Relaxed structures: In0.8125Ga0.1875As/In0.875Al0.125As0.75P0.25 on In0.625Al0.375As(001)

Each layer is strained to the substrate's lattice, and an alloy is one quasirandom cell.

A superlattice of the two layers (Al3As41Ga5In40P7), relaxed in r2SCAN:
96
Lattice="8.3835 0 0 0 8.3835 0 0 0 36.3703" pbc="T T T"
In 4.218 0.038 0.745
Ga 4.222 4.169 0.755
In 8.35 4.205 0.78
In 8.343 8.369 0.781
As 2.2 4.183 2.162
As 2.109 0.011 2.275
As 6.182 4.269 2.278
As 6.257 8.288 2.388
In 2.137 2.135 3.789
In 6.251 2.122 3.806
Ga 6.233 6.243 3.788
In 2.136 6.251 3.769
As 8.286 6.27 5.18
As 0.007 2.1 5.293
As 4.277 6.193 5.316
As 4.19 2.192 5.411
Ga 4.213 4.212 6.814
In 8.372 4.214 6.806
In 4.206 8.363 6.823
In 8.366 8.35 6.808
As 2.197 4.208 8.251
As 6.195 4.195 8.277
As 6.28 -0.001 8.396
As 2.102 8.375 8.369
In 2.138 2.137 9.894
In 6.254 2.136 9.902
In 2.136 6.252 9.889
In 6.251 6.25 9.898
As 8.38 2.102 11.425
As 0.004 6.278 11.397
As 4.205 2.197 11.541
As 4.191 6.194 11.512
Ga 4.209 4.216 12.977
In 8.372 4.207 12.973
In 4.205 8.369 12.984
In 8.363 8.363 12.984
As 2.198 4.197 14.395
As 2.103 -0.001 14.521
As 6.193 4.284 14.461
As 6.271 8.276 14.588
In 2.147 2.14 16.013
In 6.246 2.129 15.979
In 2.13 6.246 16.024
Ga 6.245 6.237 15.993
As 8.269 6.254 17.416
As 8.374 2.116 17.48
As 4.301 6.174 17.534
As 4.213 2.202 17.621
Al 4.26 4.203 19.045
In 8.327 4.194 19.042
In 4.248 8.361 19.011
In 8.318 8.369 18.985
As 2.202 4.189 20.44
As 2.087 0.001 20.49
P 6.288 0.008 20.52
P 6.182 4.177 20.457
In 6.266 6.272 21.933
In 6.232 2.105 21.981
In 2.106 6.279 22.02
In 2.15 2.1 22.067
As 8.347 2.087 23.544
As 4.216 6.297 23.542
As 8.351 6.286 23.515
P 4.229 2.079 23.567
In 4.224 4.162 25.045
In 4.256 0.02 25.09
In 8.348 4.202 25.08
In 8.313 8.361 25.126
As 2.112 0.006 26.596
As 2.103 4.188 26.572
As 6.277 4.29 26.673
P 6.264 8.287 26.686
In 2.12 2.11 28.146
In 6.273 2.064 28.086
In 2.122 6.277 28.143
Al 6.267 6.328 28.081
As 8.265 6.316 29.539
As 8.366 2.075 29.632
As 4.319 6.202 29.612
As 4.221 2.191 29.704
Al 4.267 4.216 31.104
In 8.313 4.212 31.114
In 4.243 8.367 31.123
In 8.324 8.37 31.189
As 2.204 4.2 32.486
P 6.173 4.19 32.534
As 2.124 0.01 32.655
P 6.251 0.014 32.676
In 6.203 2.145 34.094
In 2.137 6.242 34.124
In 6.235 6.253 34.052
In 2.18 2.159 34.17
As 8.352 2.109 35.599
As 8.357 6.277 35.577
P 4.226 2.213 35.727
As 4.21 6.188 35.709
